Relaxed point defects in HfSn2 (P6222)

Each is one defect in a periodic cell, named by the atoms that it adds and removes. Nearby atoms may have rearranged, and its site needn't be the most stable one. Unless it was free, the lattice is the bulk crystal's, which may come from another functional.

One interstitial O atom (Hf6OSn12), relaxed in r2SCAN with the lattice free:
19
Lattice="5.5675 0.0494 0.009 2.7407 -4.8463 -0.0088 -0.0193 -0.0393 -15.3491" pbc="T T T"
Sn 3.897 -4.157 -14.196
Sn 4.217 -1 -14.1
Hf 1.489 -2.294 -13.955
O 5.938 -3.392 -12.734
Hf 2.761 -0.086 -11.513
Sn 3.005 -3.096 -11.366
Sn 5.579 -1.241 -11.272
Sn 6.954 -3.937 -8.956
Hf 4.24 -2.36 -8.806
Sn 1.522 -0.768 -8.765
Sn 4.178 -3.971 -6.305
Hf 1.41 -2.424 -6.333
Sn 4.213 -0.718 -6.344
Hf 5.599 -4.761 -3.794
Sn 2.783 -3.196 -3.774
Sn 5.583 -1.539 -3.813
Sn 1.481 -0.84 -1.353
Hf 4.219 -2.398 -1.311
Sn 6.941 -3.959 -1.162
